Relaxed crystal structures

NaTi2(PO4)3 (R-3c), relaxed in HSE06:
{"group": "R-3c", "cell": {"a": 8.518, "c": 21.792}, "sites": [["Na", "6b", 0, 0, 0], ["Ti", "12c", 0, 0, 0.1447], ["P", "18e", 0.2872, 0, 0.25], ["O", "36f", 0.0214, 0.1958, 0.1927], ["O", "36f", 0.0275, 0.192, 0.9119]]}

InTi2(PO4)3 (R-3c), relaxed in HSE06:
{"group": "R-3c", "cell": {"a": 8.367, "c": 23.428}, "sites": [["In", "6b", 0, 0, 0], ["Ti", "12c", 0, 0, 0.1511], ["P", "18e", 0.2818, 0, 0.25], ["O", "36f", 0.0574, 0.2091, 0.1986], ["O", "36f", 0.0302, 0.1986, 0.8996]]}

CsTi2(PO4)3 (R-3c), relaxed in HSE06:
{"group": "R-3c", "cell": {"a": 8.274, "c": 24.045}, "sites": [["Cs", "6b", 0, 0, 0], ["Ti", "12c", 0, 0, 0.153], ["P", "18e", 0.2785, 0, 0.25], ["O", "36f", 0.0716, 0.2131, 0.2011], ["O", "36f", 0.0305, 0.203, 0.8952]]}

AuTi2(PO4)3 (R-3c), relaxed in HSE06:
{"group": "R-3c", "cell": {"a": 8.51, "c": 22.252}, "sites": [["Au", "6b", 0, 0, 0], ["Ti", "12c", 0, 0, 0.1468], ["P", "18e", 0.2852, 0, 0.25], ["O", "36f", 0.0313, 0.199, 0.1944], ["O", "36f", 0.0292, 0.1945, 0.9078]]}

GaTi2(PO4)3 (R-3c), relaxed in HSE06:
{"group": "R-3c", "cell": {"a": 8.428, "c": 22.91}, "sites": [["Ga", "6b", 0, 0, 0], ["Ti", "12c", 0, 0, 0.1491], ["P", "18e", 0.2836, 0, 0.25], ["O", "36f", 0.0461, 0.2054, 0.1966], ["O", "36f", 0.0296, 0.1961, 0.9033]]}

Ti3WP2O12 (R-3c), relaxed in HSE06:
{"group": "R-3c", "cell": {"a": 7.872, "c": 30.469}, "sites": [["W", "6b", 0, 0, 0], ["P", "12c", 0, 0, 0.1432], ["Ti", "18e", 0.4959, 0, 0.25], ["O", "36f", 0.1918, 0.2009, 0.0364], ["O", "36f", 0.8469, 0.8021, 0.1155]]}

Ti3WSb2O12 (R-3c), relaxed in HSE06:
{"group": "R-3c", "cell": {"a": 7.795, "c": 30.318}, "sites": [["W", "6b", 0, 0, 0], ["Sb", "12c", 0, 0, 0.1574], ["Ti", "18e", 0.5015, 0, 0.25], ["O", "36f", 0.1968, 0.2005, 0.0365], ["O", "36f", 0.8306, 0.7793, 0.1166]]}

AgTi2(PO4)3 (R-3c), relaxed in HSE06:
{"group": "R-3c", "cell": {"a": 8.515, "c": 22.151}, "sites": [["Ag", "6b", 0, 0, 0], ["Ti", "12c", 0, 0, 0.1462], ["P", "18e", 0.2853, 0, 0.25], ["O", "36f", 0.0297, 0.1985, 0.194], ["O", "36f", 0.029, 0.1943, 0.9086]]}
